Relaxed structures: Fm-3m ZrO2(111) on P63/mmc Sc2O2S(0001)

1 cell of ZrO2(111) on 1 of Sc2O2S(0001), with [01-1] along [11-20]; the film is strained by −1.8% and −1.8% in the plane and +2.1% along its normal. The learned potential PET-MAD placed the film on the substrate, for up to three pairs of terminations. DFT then relaxed up to 6 Å on each side of the interface, with the rest of the substrate held and the rest of the film rigid, and the same atoms of each slab alone.

The interface (20 O, 3 S, 6 Sc and 7 Zr atoms), relaxed in r2SCAN+rVV10:
36
Lattice="3.5274 0 0 -1.7637 3.0548 0 0 0 51.2" pbc="T T F"
O -0.003 2.038 6.5
Sc 1.759 1.018 7.077
S 1.76 3.054 8.86
Sc 1.76 1.016 10.649
O -0.004 2.036 11.164
O 1.764 1.018 12.795
Sc 0 2.036 13.318
S 0 0 15.111
Sc 0 2.036 16.903
O 1.764 1.018 17.427
O 0 2.037 19.051
Sc 1.763 1.019 19.568
S 0 0.002 21.358
Sc 1.763 1.022 23.144
O 0 2.04 23.692
O 1.763 1.022 25.242
Zr -0.001 2.041 25.981
O 0 0.004 26.748
O 0 2.04 28.205
Zr -0.001 0.004 28.972
O 1.763 1.022 29.737
O 0 0.004 31.203
Zr 1.764 1.022 31.965
O 0 2.041 32.727
O 1.764 1.023 34.2
Zr 0 2.041 34.962
O 0 0.004 35.724
O 0 2.041 37.196
Zr 0 0.004 37.959
O 1.764 1.022 38.72
O 0.002 0.004 40.189
Zr 1.764 1.018 40.948
O 0.002 2.04 41.718
O 1.767 1.022 43.136
Zr 0.006 2.036 43.904
O 0.002 0.006 44.734

The strained slab of Fm-3m ZrO2(111) alone (14 O and 7 Zr atoms), relaxed in r2SCAN+rVV10:
21
Lattice="3.5274 0 0 -1.7637 3.0548 0 0 0 33.6" pbc="T T F"
O 1.764 1.025 7.024
Zr 0 2.043 7.847
O 0 0.007 8.612
O 0 2.044 10.031
Zr -0.001 0.007 10.8
O 1.763 1.026 11.564
O -0.001 0.009 13.041
Zr 1.763 1.027 13.803
O -0.001 2.045 14.565
O 1.762 1.027 16.037
Zr -0.001 2.045 16.8
O -0.001 0.009 17.561
O -0.001 2.045 19.034
Zr -0.001 0.009 19.796
O 1.762 1.027 20.558
O 0 0.008 22.027
Zr 1.762 1.022 22.785
O 0 2.045 23.555
O 1.766 1.027 24.973
Zr 0.005 2.04 25.741
O 0 0.01 26.572
